Relaxed point defects in GaCuLi2Cs2S4 (Ibam)

Each is one defect in a periodic cell, named by the atoms that it adds and removes. Nearby atoms may have rearranged, and its site needn't be the most stable one. Unless it was free, the lattice is the bulk crystal's, which may come from another functional.

One interstitial Ga atom (Cs12Cu6Ga7Li12S24, charge +2, atomic moments summing to 0.8 μB), loosely relaxed in r2SCAN:
61
Lattice="0 11.5208 0 8.6519 5.7604 -7.0096 -8.6519 5.7604 -7.0096" pbc="T T T"
S -1.034 10.034 -11.768
S -1.459 16.003 -11.822
Ga 1.393 9.633 -11.679
S 1.282 12.898 -11.735
S 1.464 18.719 -11.559
Cu 2.877 11.463 -10.765
Li -2.87 14.374 -10.616
Ga -2.885 17.302 -10.563
Li -2.886 8.738 -10.488
Li 2.852 14.328 -10.519
Li -0.014 14.599 -10.485
Ga -0.112 11.662 -10.405
Ga 2.963 17.284 -10.383
Cu -0.073 17.273 -10.347
Cu -3.129 11.79 -10.172
Li -0.144 8.406 -10.077
Li 3.176 8.736 -10.117
S -4.231 15.921 -9.358
S 4.34 12.79 -9.339
S -4.42 10.157 -9.243
S 1.311 10.184 -9.189
S -1.439 12.934 -9.173
S 1.525 15.981 -9.189
S -1.655 18.57 -9.089
S 4.349 18.564 -9.107
Cs -7.106 15.861 -7.738
Cs -7.282 10.09 -7.064
Cs 7.318 12.985 -7.093
Cs -4.477 7.15 -7.011
Cs 7.208 7.166 -7.039
Cs 4.326 10.106 -6.954
Cs -4.366 13.032 -6.953
Cs 1.541 13.005 -6.992
Cs -1.393 15.82 -6.981
Cs 4.456 15.784 -7.007
Cs 1.367 7.196 -6.934
Cs -1.618 10.075 -6.942
S 1.546 4.42 -4.863
S 1.358 10.199 -4.861
S -1.393 12.896 -4.862
S -1.555 7.091 -4.841
S 4.297 7.077 -4.839
S -4.492 10.222 -4.8
S 4.481 12.921 -4.849
S -4.176 4.325 -4.717
Li 0.015 3.021 -3.588
Ga 2.882 5.739 -3.571
Cu -0.007 5.755 -3.565
Li -0.021 8.525 -3.621
Li -2.93 8.725 -3.576
Li 2.913 8.724 -3.642
Cu -2.879 11.509 -3.583
Ga -0.03 11.554 -3.625
Cu 2.924 11.568 -3.649
Li 2.897 14.317 -3.597
Ga -2.812 5.741 -3.503
Li -2.774 14.238 -3.433
S 1.35 12.92 -2.375
S 1.536 7.094 -2.328
S -1.381 10.167 -2.349
S -1.477 4.408 -2.219

S in place of one Cs atom (Cs11Cu6Ga6Li12S25, charge -1), relaxed in r2SCAN:
60
Lattice="0 11.5208 0 8.6519 5.7604 -7.0096 -8.6519 5.7604 -7.0096" pbc="T T T"
S 1.235 14.339 -12.486
S -1.39 10.112 -11.856
S 1.523 12.364 -11.871
S 1.525 18.644 -11.756
S -1.637 16.062 -11.741
Li -2.924 8.773 -10.562
Cu -2.873 11.55 -10.591
Li -2.924 14.355 -10.551
Li 2.84 14.395 -10.65
Li 2.886 8.738 -10.534
Ga -0.108 11.422 -10.515
Li -0.057 14.735 -10.55
Ga 2.896 17.302 -10.508
Ga -2.982 17.363 -10.497
Cu -0.032 17.358 -10.459
Li -0.027 20.032 -10.531
Cu 3.023 11.455 -10.345
S -4.394 10.233 -9.307
S -1.312 12.933 -9.345
S 1.338 10.177 -9.236
S 4.447 12.908 -9.235
S -4.308 15.959 -9.237
S 1.53 15.993 -9.19
S -1.607 18.697 -9.208
S 4.262 18.668 -9.233
Cs -7.136 15.709 -7.187
Cs 7.194 7.315 -7.083
Cs -4.562 7.407 -7.075
Cs 1.525 13.043 -7.05
Cs 4.482 15.856 -7.062
Cs 1.36 7.23 -7.04
Cs -1.562 10.114 -7.023
Cs 4.281 10.11 -7.012
Cs 7.507 12.759 -7.04
Cs -4.41 12.854 -7.027
Cs -1.45 15.873 -7.039
S 1.525 4.442 -4.852
S -1.572 7.148 -4.854
S 4.249 7.144 -4.854
S 1.337 10.194 -4.886
S -1.336 12.925 -4.851
S -4.23 4.4 -4.818
S 4.358 12.939 -4.824
S -4.318 10.264 -4.733
Cu -0.021 5.788 -3.585
Ga 2.881 5.783 -3.569
Li -0.009 8.553 -3.596
Li 2.868 8.779 -3.591
Ga 0 11.547 -3.574
Cu 2.865 11.555 -3.561
Li 0.022 3.033 -3.505
Ga -2.878 5.777 -3.55
Li -2.868 8.783 -3.503
Cu -2.802 11.571 -3.516
Li -2.877 14.318 -3.544
Li 2.849 14.348 -3.518
S -1.533 4.439 -2.283
S 1.524 7.143 -2.342
S -1.305 10.176 -2.255
S 1.34 12.863 -2.287

S in place of one Cs atom (Cs11Cu6Ga6Li12S25, charge -3), loosely relaxed in r2SCAN:
60
Lattice="0 11.5208 0 8.6519 5.7604 -7.0096 -8.6519 5.7604 -7.0096" pbc="T T T"
S -1.215 10.106 -11.843
S 1.361 12.787 -11.66
S -1.598 15.935 -11.637
S 1.496 18.663 -11.53
Li -2.83 20.225 -10.677
Cu -2.73 11.518 -10.634
Li 0.037 14.53 -10.565
Ga -2.982 17.272 -10.459
Li 2.887 8.74 -10.4
Ga 0.006 11.472 -10.44
Cu 2.881 11.478 -10.433
Li -2.918 14.274 -10.447
Li 2.849 14.27 -10.437
Cu -0.066 17.272 -10.365
Ga 2.876 17.257 -10.388
Li -0.03 20.044 -10.379
S -4.308 10.174 -9.528
S -1.368 12.854 -9.202
S 4.389 12.852 -9.168
S -4.36 15.907 -9.233
S -1.661 18.643 -9.165
S 4.292 18.625 -9.165
S 1.318 10.141 -9.087
S 1.494 15.914 -9.116
Cs -4.856 7.628 -7.053
S -7.329 9.94 -7.139
Cs -1.668 10.049 -7.058
Cs -7.121 15.846 -7.073
Cs 1.334 7.164 -7.006
Cs 7.5 7.544 -7.024
Cs 4.332 10.065 -7.045
Cs -4.909 12.376 -7.036
Cs 7.826 12.456 -7.035
Cs 1.471 13.044 -6.977
Cs -1.59 15.767 -6.967
Cs 4.655 15.836 -7.032
S 1.319 10.176 -4.983
S -1.496 12.755 -4.971
S 4.339 7.143 -4.911
S -1.701 7.153 -4.891
S 4.442 12.838 -4.891
S -4.385 4.387 -4.832
S 1.505 4.433 -4.816
S -4.406 10.117 -4.556
Cu -0.122 5.834 -3.727
Ga 2.931 5.789 -3.674
Li -0.042 8.588 -3.685
Li 2.875 8.787 -3.686
Ga -0.056 11.555 -3.68
Li 2.897 14.266 -3.662
Ga -3.02 5.768 -3.592
Cu 2.889 11.492 -3.635
Li -2.843 14.244 -3.628
Cu -2.833 11.493 -3.491
Li -2.872 8.721 -3.382
S 1.509 7.187 -2.554
S 1.349 12.797 -2.453
S -1.64 4.431 -2.43
Li 0.734 3.727 -2.28
S -1.258 10.158 -2.255

S in place of one Cs atom (Cs11Cu6Ga6Li12S25, charge -2, atomic moments summing to 0.6 μB), loosely relaxed in r2SCAN:
60
Lattice="0 11.5208 0 8.6519 5.7604 -7.0096 -8.6519 5.7604 -7.0096" pbc="T T T"
S -1.371 10.089 -11.816
S 1.366 12.57 -11.758
S -1.701 16.021 -11.679
S 1.525 18.661 -11.682
Li 2.754 14.441 -10.919
Li 0.133 14.658 -10.881
Li -2.925 8.744 -10.568
Cu -2.852 11.523 -10.554
Li 2.885 8.734 -10.467
Ga -0.077 11.428 -10.463
Li -2.919 14.318 -10.47
Ga -3.036 17.327 -10.453
Ga 2.915 17.282 -10.493
Li -0.045 20.021 -10.466
Cu 2.905 11.44 -10.428
Cu -0.063 17.31 -10.426
S -4.413 10.195 -9.33
S -1.374 12.875 -9.254
S 4.407 12.883 -9.278
S -4.365 15.934 -9.182
S 1.53 15.945 -9.241
S -1.648 18.666 -9.185
S 4.294 18.658 -9.204
S 1.313 10.123 -9.142
Cs 1.358 7.182 -7.052
Cs 1.529 13.045 -7.11
Cs -1.48 15.839 -7.064
Cs 4.546 15.851 -7.071
Cs -4.634 7.436 -7.025
Cs 7.34 7.423 -7.014
Cs -1.57 10.097 -7.015
Cs 4.279 10.099 -7.032
Cs 7.641 12.592 -7.007
Cs -4.491 12.784 -7.024
Cs -7.145 15.789 -7.028
S -7.288 9.362 -5.914
S 1.526 4.432 -4.865
S -1.58 7.136 -4.851
S 1.334 10.175 -4.893
S -1.311 12.92 -4.851
S -4.269 4.386 -4.822
S 4.258 7.134 -4.844
S 4.351 12.912 -4.83
S -4.212 10.304 -4.679
Ga -2.921 5.771 -3.563
Cu -0.024 5.779 -3.607
Ga 2.885 5.773 -3.58
Li -0.006 8.542 -3.588
Li 2.862 8.767 -3.579
Ga 0.014 11.527 -3.566
Cu 2.868 11.534 -3.557
Li -2.886 14.297 -3.562
Li 0.026 3.018 -3.516
Li 2.846 14.328 -3.537
Li -2.862 8.767 -3.448
Cu -2.71 11.576 -3.45
S 1.521 7.134 -2.353
S -1.552 4.423 -2.329
S 1.349 12.853 -2.302
S -1.251 10.153 -2.205

S in place of one Li atom (Cs12Cu6Ga6Li11S25, charge +1), loosely relaxed in r2SCAN:
60
Lattice="0 11.5208 0 8.6519 5.7604 -7.0096 -8.6519 5.7604 -7.0096" pbc="T T T"
S -1.341 10.132 -11.856
S 1.462 12.76 -11.92
S 1.535 18.59 -11.76
S -1.541 15.884 -11.68
Ga 0.103 11.484 -10.679
Cu -2.93 11.466 -10.65
Cu 2.957 11.525 -10.583
Li -2.86 8.737 -10.543
Li 2.909 8.773 -10.502
Li -3.108 14.224 -10.456
Li 2.777 14.298 -10.534
Ga 3.041 17.351 -10.52
Li 0.008 20.056 -10.516
Cu 0.154 17.22 -10.393
Ga -2.992 17.335 -10.4
S -0.57 14.909 -10.082
S -1.433 12.766 -9.418
S -4.387 10.179 -9.273
S 1.338 10.182 -9.257
S 4.397 12.882 -9.226
S -4.28 15.909 -9.215
S -1.513 18.588 -9.232
S 4.33 18.699 -9.221
S 1.74 16.121 -9.096
Cs 4.206 10.063 -7.079
Cs 7.312 13.008 -7.076
Cs -4.39 7.196 -6.983
Cs 7.189 7.192 -7.028
Cs 1.35 7.262 -6.964
Cs -7.247 10.033 -7.011
Cs -1.527 10.056 -6.998
Cs -4.245 12.964 -6.984
Cs 1.517 12.99 -7.043
Cs -7.105 15.797 -7.048
Cs 4.446 15.844 -7.008
Cs -1.371 15.871 -6.854
S -4.19 4.382 -4.787
S 1.529 4.408 -4.789
S -1.534 7.117 -4.758
S 4.193 7.104 -4.832
S -4.389 10.176 -4.808
S 1.35 10.179 -4.816
S 4.444 12.83 -4.823
S -1.329 12.881 -4.813
Li 0.016 2.994 -3.492
Ga -2.888 5.765 -3.479
Cu 0.003 5.765 -3.484
Ga 2.86 5.754 -3.513
Li -0.011 8.541 -3.506
Li -2.904 8.753 -3.495
Li 2.816 8.75 -3.531
Cu -2.848 11.538 -3.524
Ga 0.008 11.53 -3.523
Cu 2.86 11.525 -3.539
Li -2.828 14.314 -3.507
Li 2.89 14.288 -3.532
S -1.517 4.429 -2.187
S 1.542 7.108 -2.219
S -1.341 10.183 -2.237
S 1.375 12.866 -2.242

S in place of one Li atom (Cs12Cu6Ga6Li11S25, charge -1), loosely relaxed in r2SCAN:
60
Lattice="0 11.5208 0 8.6519 5.7604 -7.0096 -8.6519 5.7604 -7.0096" pbc="T T T"
S -1.606 16.163 -12.013
S -1.367 10.032 -11.913
S 1.369 12.669 -11.888
S 1.66 18.699 -11.909
Ga 0.101 11.273 -10.656
Cu -2.969 11.422 -10.711
Li 2.97 8.751 -10.588
Cu 2.931 11.496 -10.573
Ga -2.903 17.363 -10.6
Ga 2.964 17.401 -10.556
Li 0.048 19.895 -10.572
Li -2.891 8.736 -10.525
Li 2.489 14.294 -10.467
Li -2.629 14.471 -10.545
Cu -0.073 16.968 -10.467
S 1.44 10.03 -9.278
S -0.682 14.15 -9.263
S -4.219 16 -9.283
S -1.551 18.649 -9.258
S 4.353 18.732 -9.251
S -4.443 10.155 -9.245
S -1.428 12.22 -9.206
S 4.348 12.894 -9.241
S 1.654 16.187 -9.203
Cs -4.109 13.017 -7.09
Cs 7.286 13.049 -7.103
Cs -7.077 15.784 -7.089
Cs 4.386 15.871 -7.068
Cs -4.449 7.231 -7.017
Cs 7.173 7.245 -6.959
Cs 1.426 7.277 -7.027
Cs 4.246 10.12 -7.032
Cs 1.499 12.951 -7.038
Cs -1.52 9.898 -6.86
Cs -7.305 10.097 -6.917
Cs -1.373 16.094 -6.828
S -4.165 4.434 -4.82
S 1.533 4.476 -4.803
S 4.274 7.144 -4.804
S -4.398 10.206 -4.818
S 1.365 10.19 -4.774
S -1.312 12.902 -4.822
S 4.345 12.966 -4.82
S -1.533 7.196 -4.679
Li 0.018 3.033 -3.516
Ga -2.905 5.803 -3.472
Cu 0.033 5.809 -3.471
Ga 2.907 5.787 -3.517
Li 0.025 8.585 -3.457
Li -2.969 8.8 -3.471
Li 2.952 8.786 -3.516
Cu -2.886 11.569 -3.547
Ga 0.011 11.563 -3.512
Cu 2.886 11.572 -3.517
Li -2.817 14.34 -3.528
Li 2.858 14.338 -3.521
S -1.511 4.458 -2.228
S 1.584 7.139 -2.22
S -1.349 10.231 -2.23
S 1.343 12.915 -2.221

S in place of one Li atom (Cs12Cu6Ga6Li11S25, charge -3), loosely relaxed in r2SCAN:
60
Lattice="0 11.5208 0 8.6519 5.7604 -7.0096 -8.6519 5.7604 -7.0096" pbc="T T T"
S 1.859 12.38 -12.343
S -1.613 16.327 -12.007
S -1.404 10.303 -11.74
S 1.59 18.735 -11.735
Li 2.343 14.174 -10.711
Cu 3.033 11.476 -10.641
Ga -2.94 17.428 -10.62
Li 0.001 8.691 -10.519
Li -2.948 8.84 -10.503
Li 2.955 8.847 -10.52
Ga -0.039 11.813 -10.477
S -0.026 14.025 -10.527
Cu 0.012 17.265 -10.509
Cu -3.068 11.46 -10.393
Ga 2.962 17.427 -10.415
Li -2.384 14.161 -10.305
S 1.392 10.299 -9.293
S -4.183 15.975 -9.313
S -1.567 18.727 -9.291
S -4.659 10.031 -9.19
S 4.424 12.841 -9.241
S 4.374 18.781 -9.16
S 1.64 16.289 -9.048
S -1.854 12.33 -8.691
Cs -1.314 15.728 -7.263
Cs 1.361 13.031 -7.238
Cs -7.119 15.631 -7.178
Cs -4.244 7.184 -7.101
Cs 7.286 13.131 -7.063
Cs 1.366 7.357 -6.991
Cs 4.243 10.142 -6.987
Cs 4.417 15.905 -7.02
Cs -4.392 12.947 -6.93
Cs 7.306 7.287 -6.77
Cs -1.529 9.848 -6.795
Cs -7.329 9.979 -6.746
S 1.468 4.435 -4.859
S -3.997 4.275 -4.829
S -1.522 7.095 -4.753
S 4.22 7.09 -4.775
S 1.373 10.178 -4.768
S -1.329 12.867 -4.778
S 4.287 13.023 -4.85
S -4.447 10.225 -4.72
Li 2.762 14.3 -3.558
Li 0.002 3.002 -3.503
Ga -2.86 5.718 -3.486
Cu 0.001 5.749 -3.503
Ga 2.854 5.719 -3.52
Li 0.002 8.531 -3.505
Li -2.986 8.736 -3.493
Li 2.977 8.74 -3.514
Ga 0.004 11.538 -3.505
Cu -2.912 11.561 -3.483
Cu 2.92 11.56 -3.523
Li -2.76 14.301 -3.453
S -1.469 4.432 -2.151
S 1.525 7.099 -2.246
S -1.365 10.177 -2.246
S 1.338 12.862 -2.233

S in place of one Li atom (Cs12Cu6Ga6Li11S25, charge -2, atomic moments summing to 0.7 μB), loosely relaxed in r2SCAN:
60
Lattice="0 11.5208 0 8.6519 5.7604 -7.0096 -8.6519 5.7604 -7.0096" pbc="T T T"
S -1.609 16.206 -11.912
S -1.448 10.222 -11.729
S 1.567 18.702 -11.732
S 0.115 13.647 -10.915
Cu 2.904 11.439 -10.744
Li 2.586 14.244 -10.612
Ga -2.941 17.396 -10.592
Li -2.96 8.795 -10.503
Li 2.929 8.803 -10.51
Li -2.392 14.237 -10.48
Cu 0.009 17.247 -10.502
Li -0.002 20.14 -10.538
Cu -3.075 11.474 -10.368
Ga 2.935 17.381 -10.414
Ga -0.333 11.609 -10.228
S 1.357 10.301 -9.314
S -4.201 15.977 -9.278
S -1.528 18.704 -9.297
S -4.609 10.081 -9.188
S 4.397 12.858 -9.235
S 4.32 18.752 -9.157
S 1.6 16.147 -9.114
S -1.828 12.519 -8.705
Cs -4.115 7.23 -7.201
Cs 1.423 13.041 -7.183
Cs -1.344 15.8 -7.151
Cs -7.108 15.76 -7.075
Cs 1.365 7.305 -7.012
Cs 4.252 10.129 -6.98
Cs 7.295 13.067 -7.023
Cs 4.403 15.886 -7.011
Cs 7.26 7.21 -6.909
Cs -4.427 12.974 -6.9
Cs -1.54 9.928 -6.787
Cs -7.321 10.012 -6.806
S -6.604 6.937 -5.38
S -4.08 4.316 -4.805
S 1.483 4.455 -4.834
S 4.241 7.113 -4.764
S 1.366 10.186 -4.784
S -1.335 12.891 -4.773
S 4.307 12.995 -4.832
S -1.528 7.109 -4.748
S -4.41 10.252 -4.711
Li -0.002 3.018 -3.495
Ga -2.893 5.752 -3.479
Cu -0.001 5.771 -3.487
Ga 2.853 5.76 -3.509
Li 0.009 8.545 -3.496
Li -2.962 8.75 -3.471
Li 2.969 8.76 -3.503
Ga 0.009 11.547 -3.508
Cu -2.884 11.571 -3.466
Cu 2.906 11.556 -3.511
Li -2.805 14.311 -3.453
Li 2.784 14.316 -3.546
S -1.5 4.445 -2.167
S 1.527 7.128 -2.224
S -1.344 10.183 -2.227
S 1.344 12.878 -2.238

S in place of one Cu atom (Cs12Cu5Ga6Li12S25, charge +1), loosely relaxed in r2SCAN:
60
Lattice="0 11.5208 0 8.6519 5.7604 -7.0096 -8.6519 5.7604 -7.0096" pbc="T T T"
S 0.995 13.155 -11.964
S -1.382 10.176 -11.804
S 1.55 18.586 -11.775
S -1.548 15.979 -11.714
S 2.782 11.075 -11.351
Ga -0.176 11.727 -10.717
Li -0.002 20.06 -10.62
Li -2.894 8.776 -10.466
Cu -2.923 11.533 -10.477
Li 2.863 14.09 -10.506
Li -2.896 14.314 -10.462
Ga 2.87 17.177 -10.491
Ga -2.881 17.329 -10.455
Li 2.956 20.003 -10.524
Li -0.075 14.61 -10.419
Cu 0.021 17.297 -10.437
S 1.676 10.442 -9.653
S -4.427 10.188 -9.204
S 1.533 15.887 -9.172
S -4.248 15.969 -9.186
S 4.22 18.541 -9.182
S -1.492 18.696 -9.19
S -1.359 12.822 -9.148
S 4.587 12.942 -9.076
Cs -7.253 15.802 -7.238
Cs 7.018 7.202 -7.078
Cs -4.462 7.237 -7.049
Cs 1.4 7.181 -6.971
Cs -7.303 10.119 -7.023
Cs -4.289 12.961 -7.006
Cs 1.559 13.01 -6.966
Cs -1.349 15.845 -7.015
Cs 4.431 15.804 -6.985
Cs -1.578 10.057 -6.926
Cs 4.306 10.12 -6.931
Cs 7.337 12.969 -6.925
S 1.543 4.43 -4.787
S -1.534 7.075 -4.791
S 4.254 7.126 -4.762
S -4.449 10.098 -4.785
S 1.363 10.196 -4.834
S -1.392 12.897 -4.786
S 4.428 12.906 -4.736
S -4.061 4.305 -4.568
Li -0.004 8.536 -3.552
Li 0.032 3.003 -3.519
Cu 0.007 5.762 -3.505
Ga 2.887 5.776 -3.497
Li -2.885 8.743 -3.48
Li 2.89 8.773 -3.513
Cu -2.93 11.476 -3.548
Ga -0.002 11.543 -3.546
Cu 2.884 11.539 -3.51
Li 2.884 14.317 -3.495
Ga -2.742 5.859 -3.276
Li -2.76 14.15 -3.249
S -1.356 10.187 -2.291
S 1.343 12.882 -2.255
S 1.524 7.129 -2.244
S -1.442 4.382 -2.133

S in place of one Ga atom (Cs12Cu6Ga5Li12S25, charge +1), loosely relaxed in r2SCAN:
60
Lattice="0 11.5208 0 8.6519 5.7604 -7.0096 -8.6519 5.7604 -7.0096" pbc="T T T"
S -1.332 10.088 -11.881
S 1.334 12.954 -11.886
S -1.508 15.937 -11.815
S 1.515 18.636 -11.811
Li -2.879 8.696 -10.5
Li 2.882 8.7 -10.525
Cu -2.512 11.523 -10.513
S -0.002 11.52 -10.515
Cu 2.513 11.522 -10.515
Li -2.877 14.346 -10.528
Li 2.882 14.344 -10.505
Li 0.001 14.572 -10.52
Ga -2.854 17.282 -10.515
Cu 0.007 17.283 -10.515
Ga 2.856 17.282 -10.515
Li -0.001 19.994 -10.511
S -4.281 10.217 -9.259
S 4.281 12.827 -9.256
S -4.211 15.934 -9.239
S 1.514 15.929 -9.219
S -1.509 18.629 -9.215
S 4.213 18.627 -9.234
S 1.334 10.09 -9.144
S -1.336 12.96 -9.146
Cs 7.115 7.236 -7.102
Cs -7.272 10.109 -7.067
Cs 7.272 12.941 -7.074
Cs -7.109 15.813 -7.097
Cs -4.389 7.219 -7.044
Cs 1.379 7.175 -6.955
Cs 4.262 10.065 -6.976
Cs -4.257 12.98 -6.979
Cs 4.396 15.824 -7.042
Cs -1.537 10.049 -6.918
Cs 1.541 12.993 -6.925
Cs -1.381 15.864 -6.947
S 1.572 4.425 -4.756
S -4.37 4.457 -4.764
S -1.571 7.099 -4.755
S 4.372 7.068 -4.764
S -4.439 10.177 -4.787
S 1.366 10.174 -4.781
S -1.36 12.872 -4.777
S 4.442 12.871 -4.783
Li 0.001 3.001 -3.504
Ga -2.964 5.762 -3.506
Cu 0.001 5.762 -3.506
Ga 2.964 5.762 -3.507
Li 0.002 8.523 -3.507
Li -2.92 8.742 -3.492
Li 2.921 8.741 -3.521
Cu -2.899 11.522 -3.505
Ga 0.004 11.523 -3.506
Cu 2.899 11.523 -3.505
Li -2.92 14.302 -3.518
Li 2.92 14.304 -3.491
S -1.571 4.425 -2.257
S 1.572 7.098 -2.256
S -1.36 10.173 -2.233
S 1.365 12.872 -2.231

Cs in place of one S atom (Cs13Cu6Ga6Li12S23, charge +1), loosely relaxed in r2SCAN:
60
Lattice="0 11.5208 0 8.6519 5.7604 -7.0096 -8.6519 5.7604 -7.0096" pbc="T T T"
S 1.549 18.662 -11.881
S -1.199 10.296 -11.796
S -1.428 15.801 -11.845
Cu 0.098 17.246 -10.668
Li -2.786 8.799 -10.619
Ga -2.8 17.206 -10.597
Ga 2.813 17.27 -10.573
Cu -2.72 11.524 -10.517
Li -2.88 14.208 -10.489
Li 0.05 20.145 -10.545
Li 2.805 8.751 -10.449
Ga 0.25 11.674 -10.33
Li -0.197 14.534 -10.152
Cu 2.714 11.433 -10.094
Li 3.036 14.446 -10.119
S -1.396 18.569 -9.4
S -4.387 10.179 -9.282
S -4.191 15.908 -9.298
S 4.175 18.585 -9.29
S 4.364 12.832 -9.156
S 1.501 15.917 -9.202
S 1.322 9.949 -8.953
S -1.453 12.864 -9.043
Cs -3.901 7.196 -7.381
Cs -7.396 10.533 -7.334
Cs 6.886 7.18 -7.157
Cs -7.142 15.588 -7.193
Cs 1.347 7.147 -6.972
Cs 4.211 10.035 -6.95
Cs -1.487 10.114 -6.995
Cs -4.225 12.942 -7.001
Cs 7.161 13.024 -6.975
Cs 1.489 12.934 -6.936
Cs -1.368 15.779 -6.93
Cs 4.381 15.809 -6.923
Cs -6.882 7.505 -5.828
S 1.519 4.373 -4.764
S -4.493 4.595 -4.778
S -1.592 7.101 -4.818
S 4.284 7.082 -4.826
S -4.542 10.061 -4.813
S 1.33 10.218 -4.764
S 4.438 12.826 -4.766
S -1.413 12.858 -4.739
Ga 2.93 5.75 -3.574
Cu -0.045 5.763 -3.595
Li -0.043 8.549 -3.593
Li -2.904 8.726 -3.551
Li 2.917 8.758 -3.61
Li -0.043 2.979 -3.486
Ga -2.979 5.787 -3.542
Cu -2.965 11.48 -3.509
Ga -0.044 11.513 -3.479
Cu 2.881 11.512 -3.49
Li -2.99 14.313 -3.549
Li 2.893 14.273 -3.473
S 1.531 7.166 -2.401
S -1.617 4.433 -2.297
S -1.419 10.136 -2.251
S 1.324 12.847 -2.166

Cs in place of one S atom (Cs13Cu6Ga6Li12S23, charge +3), loosely relaxed in r2SCAN:
60
Lattice="0 11.5208 0 8.6519 5.7604 -7.0096 -8.6519 5.7604 -7.0096" pbc="T T T"
Cs 1.516 13.099 -12.137
S 1.556 18.64 -11.993
S -1.23 10.316 -11.928
S -1.439 15.877 -11.885
Li -2.922 14.268 -10.651
Cu 0.093 17.344 -10.705
Li 0.047 19.98 -10.73
Li 2.847 20.188 -10.653
Li -2.856 8.729 -10.614
Cu -2.92 11.5 -10.603
Ga -2.809 17.261 -10.603
Ga 2.818 17.304 -10.626
Ga -0.453 11.122 -10.043
Cu 3.068 11.184 -9.996
Li 3.281 14.691 -9.988
Li -0.386 14.923 -10.039
S -1.413 18.636 -9.387
S -4.342 10.192 -9.306
S -4.134 15.9 -9.313
S 4.14 18.632 -9.327
S 1.291 10.108 -9.181
S 4.377 12.844 -9.182
S -1.337 12.929 -9.22
S 1.508 15.943 -9.247
Cs -4.133 7.222 -7.322
Cs 6.902 7.258 -7.281
Cs -7.292 10.28 -7.29
Cs -7.068 15.626 -7.291
Cs 7.224 12.963 -7.078
Cs 1.352 7.18 -7.012
Cs -4.191 12.944 -7.037
Cs 4.232 10.051 -6.89
Cs 1.513 12.974 -6.897
Cs -1.387 15.837 -6.859
Cs 4.385 15.832 -6.947
Cs -1.536 10.063 -6.774
S 4.26 7.079 -4.865
S 1.524 4.373 -4.784
S -4.405 4.556 -4.798
S -1.548 7.116 -4.821
S -4.507 10.084 -4.82
S 4.433 12.849 -4.793
S 1.363 10.211 -4.742
S -1.378 12.864 -4.718
Ga 2.892 5.744 -3.579
Cu -0.009 5.758 -3.567
Li -2.821 8.735 -3.572
Li 2.915 8.74 -3.574
Li -0.013 2.981 -3.479
Ga -2.893 5.797 -3.548
Li 0.006 8.537 -3.546
Cu -2.966 11.49 -3.502
Ga 0.001 11.53 -3.45
Cu 2.906 11.52 -3.485
Li -2.954 14.322 -3.55
Li 2.891 14.271 -3.5
S -1.588 4.436 -2.291
S 1.55 7.112 -2.336
S -1.404 10.161 -2.244
S 1.37 12.856 -2.118

Cs in place of one S atom (Cs13Cu6Ga6Li12S23, charge -1), loosely relaxed in r2SCAN:
60
Lattice="0 11.5208 0 8.6519 5.7604 -7.0096 -8.6519 5.7604 -7.0096" pbc="T T T"
S -0.632 15.208 -12.032
S 1.557 18.661 -11.827
S -1.224 10.234 -11.744
Ga -2.944 17.005 -10.963
Cu -0.139 17.028 -10.779
Li -2.86 20.205 -10.654
Li -2.719 14.317 -10.552
Ga 2.774 17.291 -10.493
Li 0.019 20.064 -10.465
Li 2.785 8.747 -10.406
Cu -2.633 11.466 -10.396
Ga 0.239 11.633 -10.331
Li 0.058 14.368 -10.052
Li 3.094 14.527 -10.072
Cu 2.68 11.432 -10.028
S -1.412 18.461 -9.521
S -4.388 10.254 -9.274
S 4.181 18.623 -9.241
S 4.346 12.847 -9.143
S -4.388 15.858 -9.087
S -1.432 12.854 -8.982
S 1.603 15.935 -9.048
S 1.304 9.928 -8.896
Cs -3.866 7.2 -7.606
Cs -7.244 10.489 -7.351
Cs -7.227 15.541 -7.157
Cs 6.9 7.148 -7.111
Cs 1.316 7.185 -6.952
Cs -1.51 10.141 -6.958
Cs -4.238 13.022 -7.006
Cs -1.422 15.81 -7.047
Cs 4.199 10.053 -6.922
Cs 1.454 12.975 -6.887
Cs 4.406 15.844 -6.851
Cs 7.131 12.847 -6.769
Cs -6.698 7.479 -5.771
S 4.27 7.15 -4.788
S -1.647 7.152 -4.822
S 4.121 13.12 -4.823
S 1.434 4.487 -4.713
S -4.5 4.583 -4.723
S -4.518 10.119 -4.744
S 1.323 10.262 -4.721
S -1.429 12.895 -4.703
Cu -0.128 5.825 -3.551
Li -0.056 8.595 -3.582
Li 2.774 2.868 -3.457
Ga -2.996 5.807 -3.523
Ga 2.907 5.833 -3.547
Li -2.905 8.75 -3.514
Li 2.913 8.805 -3.505
Cu -2.971 11.512 -3.47
Cu 3.094 11.553 -3.468
Li -3.011 14.342 -3.509
Li -0.091 3.029 -3.447
Ga -0.026 11.56 -3.443
S 1.459 7.207 -2.372
S -1.655 4.465 -2.253
S -1.417 10.152 -2.239
S 1.262 12.919 -2.118
